Relaxed surfaces of Sr2Pb (Pnma)

Miller indices refer to the conventional cell with roughly a = 8.4 Å, b = 5.4 Å, c = 10.1 Å. A slab's termination, or an adsorbate's site, needn't be the most stable one. Unless it was free, the lattice is the bulk crystal's, which may come from another functional.

A (112) slab (16 Pb and 32 Sr atoms), relaxed in r2SCAN+rVV10:
48
Lattice="10.0082 0 0 -4.1582 13.6019 0 0 0 27.5068" pbc="T T F"
Sr -1.226 6.114 7.591
Pb 0.768 0.147 8.072
Pb 6.707 3.672 8.18
Sr 5.706 10.623 8.188
Sr 3.432 2.598 8.284
Sr 1.489 8.701 8.523
Sr 7.35 0.206 8.729
Sr -0.67 12.103 8.858
Pb 1.76 5.505 9.351
Sr 5.128 6.366 9.374
Sr -0.284 2.922 9.457
Pb -1.741 8.886 9.554
Pb 3.191 10.673 10.555
Pb 4.034 0.658 11.392
Sr 6.192 3.163 11.363
Sr -3.464 13.186 11.527
Sr -1.235 6.105 11.764
Sr 2.494 7.565 11.936
Sr 6.023 9.253 12.066
Sr 2.373 3.655 12.288
Sr -0.179 10.495 12.352
Pb 9.107 2.333 12.903
Sr 2.791 13.17 12.879
Pb 5.398 6.03 12.987
Pb 0.452 7.572 14.52
Sr 3.059 0.432 14.628
Pb -3.257 11.269 14.604
Sr 6.029 3.107 15.155
Sr 3.477 9.946 15.219
Sr -0.173 4.349 15.441
Sr 3.356 6.037 15.571
Sr 7.085 7.497 15.743
Sr 9.314 0.416 15.98
Sr -0.342 10.439 16.143
Pb 1.816 12.944 16.115
Pb 2.659 2.929 16.951
Pb 7.591 4.716 17.953
Sr 6.134 10.68 18.049
Sr 0.722 7.236 18.133
Pb 4.09 8.097 18.156
Sr 6.52 1.499 18.648
Sr -1.5 13.396 18.778
Sr 4.361 4.901 18.984
Sr 2.418 11.004 19.223
Sr 0.144 2.979 19.319
Pb -0.857 9.93 19.327
Pb 5.082 13.455 19.435
Sr 7.076 7.488 19.916

A (111) slab (12 Pb and 24 Sr atoms), relaxed in r2SCAN+rVV10:
36
Lattice="10.0082 0 0 2.925 11.084 0 0 0 28.0005" pbc="T T F"
Sr 10.321 10.174 8.2
Sr 8.924 4.112 8.432
Sr 11.735 6.674 8.529
Pb 8.554 7.358 9.402
Pb 6.72 1.943 9.503
Sr 3.489 0.794 9.916
Sr 5.157 4.882 9.883
Pb 3.168 9.248 10.08
Pb 1.829 3.786 10.266
Sr 9.706 1.265 11.087
Sr 6.041 8.327 11.494
Sr 9.78 9.463 11.802
Sr 2.433 6.61 12.091
Sr 8.778 5.189 12.373
Sr 6.053 2.332 12.653
Pb 5.417 5.563 13.385
Pb 6.854 10.961 13.543
Sr 2.293 2.984 13.718
Sr 3.557 9.969 14.283
Pb 9.004 1.992 14.457
Pb 10.441 7.39 14.616
Sr 9.805 10.622 15.347
Sr 7.08 7.765 15.627
Sr 3.417 6.343 15.91
Sr 6.079 3.49 16.198
Sr 9.817 4.626 16.507
Sr 3.227 0.604 16.914
Pb 4.021 9.167 17.734
Pb 2.682 3.705 17.921
Sr 9.444 1.076 18.084
Sr 10.702 8.072 18.118
Pb 9.138 11.011 18.497
Pb 7.304 5.596 18.598
Sr 4.123 6.279 19.472
Sr 6.934 8.841 19.569
Sr 5.537 2.78 19.801

A (210) slab (16 Pb and 32 Sr atoms), relaxed in r2SCAN+rVV10:
48
Lattice="10.1063 0 0 0 13.7108 0 0 0 27.0403" pbc="T T F"
Pb 1.181 0.267 7.875
Pb 3.872 7.122 7.875
Sr 3.247 3.751 7.953
Sr 1.806 10.607 7.953
Sr 0.662 6.827 8.181
Sr 4.391 13.682 8.181
Sr 9.235 2.775 8.276
Sr 5.925 9.631 8.276
Pb 6.127 2.5 9.443
Sr 6.713 5.997 9.378
Pb 9.032 9.356 9.443
Sr 8.446 12.852 9.378
Pb 0.906 4.511 10.673
Pb 4.148 11.367 10.673
Sr 1.772 1.109 11.136
Sr 3.281 7.964 11.136
Sr 4.168 4.152 11.681
Sr 0.885 11.007 11.681
Sr 5.716 0.3 12.011
Sr 9.443 7.155 12.011
Sr 8.249 3.267 12.314
Sr 6.911 10.122 12.314
Pb 6.22 6.595 12.789
Pb 8.939 13.45 12.789
Pb 3.886 1.946 14.251
Pb 1.167 8.801 14.251
Sr 1.858 5.274 14.726
Sr 3.196 12.129 14.726
Sr 0.663 1.385 15.03
Sr 4.39 8.241 15.03
Sr 5.938 4.388 15.359
Sr 9.221 11.244 15.359
Sr 6.825 0.576 15.905
Sr 8.334 7.432 15.905
Pb 9.201 4.029 16.367
Pb 5.959 10.885 16.367
Pb 3.979 6.04 17.597
Pb 1.074 12.895 17.597
Sr 3.393 2.544 17.663
Sr 1.66 9.399 17.663
Sr 0.872 5.765 18.764
Sr 4.181 12.621 18.764
Sr 9.444 1.714 18.859
Sr 5.715 8.569 18.859
Sr 6.859 4.789 19.087
Sr 8.3 11.644 19.087
Pb 6.234 1.418 19.165
Pb 8.925 8.274 19.165

A (102) slab (12 Pb and 24 Sr atoms), relaxed in r2SCAN+rVV10:
36
Lattice="5.4106 0 0 0 19.6392 0 0 0 28.3398" pbc="T T F"
Sr 1.353 17.578 7.777
Sr 4.058 1.024 8.392
Sr 4.058 9.437 8.527
Sr 4.058 5.312 9.156
Pb 1.353 7.569 9.588
Pb 4.058 17.422 9.606
Pb 1.353 2.457 9.811
Pb 4.058 12.29 10.279
Sr 1.353 14.37 10.372
Sr 1.353 10.611 11.195
Sr 1.353 18.853 11.56
Sr 4.058 2.171 11.948
Sr 1.353 5.239 11.99
Sr 4.058 8.117 12.489
Sr 4.058 16.163 12.789
Sr 4.058 12.31 13.581
Pb 4.058 4.905 13.92
Pb 1.353 14.726 14.127
Pb 4.058 19.352 14.213
Pb 1.353 9.534 14.42
Sr 1.353 2.129 14.759
Sr 1.353 17.915 15.551
Sr 1.353 6.322 15.851
Sr 4.058 9.2 16.35
Sr 1.353 12.268 16.391
Sr 4.058 15.224 16.779
Sr 4.058 3.827 17.144
Sr 4.058 0.069 17.968
Pb 1.353 2.149 18.06
Pb 4.058 11.982 18.529
Pb 1.353 16.655 18.733
Pb 4.058 6.87 18.752
Sr 1.353 9.127 19.184
Sr 1.353 5.002 19.813
Sr 1.353 13.415 19.948
Sr 4.058 16.499 20.562

A (001) slab (8 Pb and 16 Sr atoms), relaxed in r2SCAN+rVV10:
24
Lattice="5.4106 0 0 0 8.4196 0 0 0 34.232" pbc="T T F"
Sr 4.058 0.25 7.899
Pb 1.353 2.017 8.633
Sr 1.353 5.366 8.662
Sr 4.058 2.961 10.369
Pb 4.058 6.349 10.501
Sr 1.353 0.097 11.393
Sr 1.353 4.306 12.777
Pb 4.058 2.075 13.586
Sr 4.058 7.057 13.806
Sr 1.353 1.291 15.371
Pb 1.353 6.298 15.625
Sr 4.058 4.025 16.447
Sr 4.058 8.235 17.785
Pb 1.353 2.088 18.607
Sr 1.353 5.5 18.861
Sr 4.058 2.847 20.426
Pb 4.058 6.285 20.646
Sr 1.353 0.096 21.455
Sr 1.353 4.307 22.839
Pb 4.058 2.139 23.731
Sr 4.058 7.171 23.863
Sr 1.353 1.156 25.57
Pb 1.353 6.227 25.599
Sr 4.058 4.46 26.333

A (100) slab (8 Pb and 16 Sr atoms), relaxed in r2SCAN+rVV10:
24
Lattice="5.4106 0 0 0 10.1063 0 0 0 31.9075" pbc="T T F"
Sr 1.353 8.283 8.052
Sr 1.353 4.205 8.551
Pb 4.058 6.329 9.304
Pb 1.353 1.179 9.817
Sr 4.058 9.586 10.522
Sr 4.058 3.359 11.42
Sr 1.353 6.986 11.907
Sr 1.353 0.861 13.173
Pb 1.353 4.125 13.797
Pb 4.058 9.049 13.916
Sr 4.058 5.826 14.68
Sr 4.058 1.86 15.814
Sr 1.353 8.246 16.094
Sr 1.353 4.28 17.228
Pb 1.353 1.057 17.992
Pb 4.058 5.981 18.111
Sr 4.058 9.245 18.735
Sr 4.058 3.12 20.001
Sr 1.353 6.748 20.487
Sr 1.353 0.52 21.386
Pb 4.058 8.928 22.091
Pb 1.353 3.777 22.603
Sr 4.058 5.901 23.356
Sr 4.058 1.823 23.856

A (011) slab (12 Pb and 24 Sr atoms), relaxed in r2SCAN+rVV10:
36
Lattice="8.4196 0 0 0 11.4635 0 0 0 29.0584" pbc="T T F"
Sr 4.873 4.624 8.078
Sr 7.756 10.356 8.078
Sr 2.668 1.414 8.85
Sr 1.542 7.146 8.85
Pb 6.12 1.629 9.163
Pb 6.509 7.361 9.163
Pb 2.381 4.321 10.435
Pb 1.829 10.053 10.435
Sr 7.477 4.409 10.507
Sr 5.152 10.141 10.507
Sr 8.389 0.956 11.918
Sr 4.241 6.688 11.918
Sr 4.403 2.237 12.397
Sr 8.227 7.969 12.397
Sr 1.412 4.515 13.671
Sr 2.798 10.247 13.671
Pb 6.437 4.724 13.815
Pb 6.193 10.456 13.815
Pb 1.983 1.632 15.243
Pb 2.227 7.364 15.243
Sr 7.008 1.841 15.388
Sr 5.622 7.573 15.388
Sr 4.017 4.119 16.662
Sr 0.193 9.85 16.662
Sr 0.031 5.4 17.14
Sr 4.179 11.132 17.14
Sr 0.942 1.947 18.551
Pb 6.039 2.035 18.623
Sr 3.267 7.679 18.551
Pb 6.591 7.767 18.623
Pb 2.3 4.727 19.896
Pb 1.91 10.459 19.896
Sr 5.752 4.942 20.208
Sr 6.877 10.674 20.208
Sr 3.547 1.732 20.981
Sr 0.663 7.464 20.981

A (212) slab (16 Pb and 32 Sr atoms), relaxed in r2SCAN+rVV10 with the first 20 atoms held:
48
Lattice="13.154 0 0 5.3892 12.6073 0 0 0 26.7216" pbc="T T F"
Sr 9.534 5.913 11.379
Sr 17.239 12.115 11.549
Sr 1.266 2.549 11.733
Pb 7.554 11.932 11.855
Pb 16.379 8.639 12.091
Sr 4.123 5.414 12.212
Sr 6.694 8.456 12.397
Sr 9.009 2.051 12.567
Sr 5.06 1.699 13.155
Pb 11.427 7.944 13.252
Pb 7.117 4.663 13.469
Sr 13.483 10.909 13.566
Sr 9.534 10.557 14.155
Sr 11.849 4.151 14.325
Sr 14.42 7.193 14.509
Pb 2.164 3.968 14.631
Pb 10.99 0.676 14.867
Sr 17.277 10.058 14.989
Sr 1.305 0.493 15.173
Sr 9.009 6.695 15.343
Pb 16.923 11.509 8.019
Sr 13.334 2.022 8.162
Sr 9.426 1.293 8.604
Sr 4.241 7.566 8.773
Sr 6.718 10.54 8.777
Pb 3.105 4.094 9.301
Pb 7.553 7.42 9.278
Sr 4.167 0.966 9.399
Sr 6.599 4.193 9.677
Sr 14.444 10.137 9.673
Sr 10.198 9.733 10.536
Pb 11.385 3.277 10.574
Pb 7.034 0.012 10.688
Sr 13.574 6.09 10.774
Sr 4.969 6.517 15.947
Pb 11.509 12.595 16.034
Pb 7.158 9.33 16.147
Sr 8.345 2.874 16.186
Sr 4.099 2.471 17.048
Sr 11.944 8.414 17.044
Sr 14.376 11.642 17.323
Pb 10.99 5.188 17.443
Pb 15.438 8.513 17.42
Sr 11.825 2.067 17.944
Sr 14.302 5.041 17.948
Sr 9.117 11.314 18.118
Sr 5.209 10.586 18.56
Pb 1.62 1.098 18.703

A (102) slab (12 Pb and 24 Sr atoms), relaxed in r2SCAN+rVV10 with the first 12 atoms held:
36
Lattice="5.4106 0 0 0 19.6392 0 0 0 27.9208" pbc="T T F"
Sr 4.058 7.287 12.033
Sr 1.353 10.333 12.091
Sr 4.058 13.223 12.568
Sr 4.058 1.858 12.898
Sr 4.058 17.543 13.551
Pb 4.058 10.065 14.048
Pb 1.353 0.258 14.055
Pb 4.058 4.943 14.401
Pb 1.353 14.775 14.409
Sr 1.353 7.297 14.906
Sr 1.353 3.342 15.559
Sr 1.353 11.617 15.888
Sr 1.353 2.904 7.667
Sr 4.058 19.406 7.663
Sr 4.058 6.034 8.498
Sr 4.058 14.413 8.536
Sr 4.058 10.334 9.256
Pb 4.058 2.722 9.571
Pb 1.353 12.65 9.656
Pb 1.353 7.56 9.886
Pb 4.058 17.399 10.19
Sr 1.353 19.626 10.584
Sr 1.353 15.728 11.166
Sr 1.353 4.366 11.564
Sr 4.058 14.495 16.373
Sr 1.353 17.563 16.458
Sr 4.058 0.825 17.141
Sr 4.058 8.871 17.257
Sr 4.058 4.895 18.313
Pb 1.353 7.194 18.278
Pb 4.058 17.156 18.571
Pb 1.353 2.283 18.653
Pb 4.058 12.063 18.697
Sr 1.353 14.459 19.212
Sr 1.353 10.255 19.836
Sr 1.353 18.879 20.033

A (101) slab (8 Pb and 16 Sr atoms), relaxed in r2SCAN+rVV10 with the first 12 atoms held:
24
Lattice="5.4106 0 0 0 13.154 0 0 0 26.4458" pbc="T T F"
Sr 1.353 11.888 10.518
Pb 4.058 6.037 10.923
Sr 1.353 4.145 11.489
Sr 4.058 1.305 11.92
Sr 1.353 8.094 12.175
Pb 4.058 10.99 12.277
Pb 1.353 2.164 14.169
Sr 4.058 5.06 14.271
Sr 1.353 11.849 14.526
Sr 4.058 9.009 14.957
Pb 1.353 7.117 15.522
Sr 4.058 1.266 15.928
Sr 4.058 12.419 7.64
Pb 1.353 9.954 7.87
Sr 4.058 3.416 8.424
Sr 1.353 6.628 8.357
Pb 1.353 1.694 8.977
Sr 4.058 9.091 9.501
Sr 1.353 4.063 16.945
Pb 4.058 11.46 17.469
Sr 1.353 9.738 18.022
Sr 4.058 6.526 18.089
Pb 4.058 3.2 18.575
Sr 1.353 0.735 18.806

A (110) slab (20 Pb and 40 Sr atoms), relaxed in r2SCAN+rVV10:
60
Lattice="10.0082 0 0 0 10.1063 0 0 0 37.9795" pbc="T T F"
Sr 8.678 3.516 7.913
Sr 1.133 9.024 8.608
Sr 6.172 0.74 9.031
Pb 5.624 3.926 9.032
Pb 0.405 5.946 9.08
Sr 7.243 6.791 9.849
Sr 2.513 2.419 10.026
Sr 3.419 6.048 10.29
Pb 9.224 0.81 10.671
Pb 3.924 9.272 10.83
Sr 9.469 4.114 11.599
Sr 0.533 8.024 12.189
Sr 5.743 3.293 12.337
Sr 6.804 9.435 12.69
Pb 2.474 4.087 13.26
Pb 7.516 6.214 13.417
Sr 3.033 0.776 13.612
Sr 4.133 6.909 14.333
Sr 9.381 1.789 14.673
Sr 0.416 5.774 15.265
Pb 5.988 1.047 15.472
Pb 1.066 9.049 15.604
Sr 6.67 4.3 15.993
Sr 7.69 8.279 16.512
Sr 2.962 3.159 16.772
Sr 3.94 9.315 17.413
Pb 4.508 6.072 17.849
Pb 9.556 3.908 17.886
Sr 0.305 0.712 18.353
Sr 6.526 1.792 19.009
Sr 1.173 6.845 18.97
Sr 7.394 5.765 19.627
Pb 3.192 1.019 20.131
Pb 8.152 8.962 20.094
Sr 3.759 4.262 20.567
Sr 4.738 8.212 21.207
Sr 0.01 3.226 21.468
Sr 1.03 9.353 21.987
Pb 6.633 3.996 22.375
Pb 1.712 6.1 22.507
Sr 7.284 0.721 22.714
Sr 8.327 6.842 23.306
Sr 3.567 1.856 23.646
Sr 4.667 5.83 24.368
Pb 0.184 1.16 24.562
Pb 5.226 9.14 24.72
Sr 0.896 4.382 25.29
Sr 1.957 8.346 25.643
Sr 7.167 2.971 25.79
Sr 8.239 9.167 26.38
Pb 3.776 4.219 27.149
Pb 8.484 5.863 27.308
Sr 4.281 0.995 27.69
Sr 5.186 7.472 27.953
Sr 0.457 1.738 28.13
Pb 7.295 0.893 28.899
Sr 1.528 5.793 28.949
Pb 2.076 8.979 28.948
Sr 6.566 3.971 29.372
Sr 9.03 8.569 30.067

A (201) slab (12 Pb and 24 Sr atoms), relaxed in r2SCAN+rVV10 with the first 12 atoms held:
36
Lattice="5.4106 0 0 0 21.8961 0 0 0 26.232" pbc="T T F"
Pb 1.353 15.449 11.586
Sr 4.058 17.424 11.605
Sr 1.353 20.265 12.032
Sr 1.353 12.156 12.101
Sr 1.353 8.042 12.563
Pb 1.353 1.788 12.716
Pb 4.058 10.779 13.516
Sr 4.058 4.525 13.669
Sr 4.058 0.41 14.131
Sr 4.058 14.198 14.2
Sr 1.353 17.039 14.627
Pb 4.058 19.014 14.646
Sr 4.058 4.301 7.396
Sr 1.353 21.39 7.683
Pb 1.353 2.657 7.953
Sr 1.353 7.668 8.504
Sr 1.353 17.582 8.858
Pb 1.353 11.103 8.973
Pb 4.058 19.806 9.263
Sr 4.058 13.488 9.551
Sr 4.058 1.439 10.155
Sr 4.058 9.784 10.258
Pb 4.058 6.424 10.547
Sr 1.353 4.378 10.688
Sr 4.058 8.189 15.544
Pb 1.353 6.143 15.685
Sr 1.353 2.783 15.974
Sr 1.353 11.128 16.077
Sr 1.353 20.975 16.681
Pb 1.353 14.657 16.969
Pb 4.058 1.464 17.259
Sr 4.058 16.881 17.374
Sr 4.058 4.898 17.728
Pb 4.058 9.91 18.279
Sr 4.058 13.073 18.549
Sr 1.353 8.266 18.836
